Na2SeCl4Br2 (I4/mmm)

Na2SeCl4Br2 was derived from Rb2SeCl4Br2 (I4/m; itself a constructed crystal) by replacing Rb by Na.

We optimised the atoms and lattice with plane-wave PBEsol in GPAW, keeping the symmetry. For comparison we relaxed it with the hybrid HSE06 (VASP), the machine-learned potential SevenNet-0 and r2SCAN (VASP).

Computing times, on virtual CPUs of a shared Intel Xeon server
Method | k-points | One run
PBEsol (GPAW) | 5×5×5 | 2.1 min on 2 CPUs
r2SCAN (VASP) | 5×5×5 | not given
TM (VASP) | 5×5×5 | not given
DD-r2SCANH (VASP) | 3×3×3 | not given
HSE06 (VASP) | 3×3×3 | not given
SevenNet-0 | n/a | under 1 s on 1 CPU
One run is the wall time to compute the 9-atom cell from scratch, at fixed geometry with those k-points, plus any analysis of its bands, orbitals and charges, which differs between methods. One run of DD-r2SCANH (VASP) leaves out the run for its permittivity. Semilocal runs correct the energies, forces and stresses of HSE06 (VASP) for a coarse k-mesh, and a single run's time leaves them out.

A machine-learned potential finds that this structure, once disturbed, distorts and gains at least 93 meV per atom. The formation energy's elemental references include the Br2 molecule. The HSE06 k-mesh is coarse, which can put its gap about 0.05 eV off.

Property | PBEsol | HSE06 | SevenNet-0 | r2SCAN
Band gap (eV) | 1.91 | 2.78 | n/a | 2.20
Formation energy (eV/atom) | −0.962 | −0.866 | −0.939 | −1.015
Volume per atom (Å³) | 26.05 | 27.40 | 28.44 | 26.89
Harmonic-mean electron mass (m_e) | n/a | 0.446 | n/a | 0.442
Harmonic-mean hole mass (m_e) | n/a | 1.48 | n/a | n/a
Highest TO phonon at Γ (cm⁻¹) | 292 | n/a | 271 | n/a

In PBEsol the gap is indirect; the valence edge is mainly Br p and Cl p.

At 0 K, PBEsol finds it unstable, with imaginary vibration at the zone centre (down to 78i cm⁻¹).

The crystal is tetragonal (I4/mmm). Its primitive cell in extended XYZ format, in Å:
9
Lattice="-3.3933 3.3933 5.091 3.3933 -3.3933 5.091 3.3933 3.3933 -5.091" pbc="T T T"
Cl 1.687 1.687 0
Cl 1.707 1.707 5.091
Cl 1.707 -1.707 5.091
Cl -1.707 1.707 5.091
Se 0 0 0
Br 0 0 2.558
Br 0 0 7.624
Na 0 3.393 2.545
Na 3.393 0 2.545

Se has 2 Br at 2.56 and 4 Cl at 2.39 Å.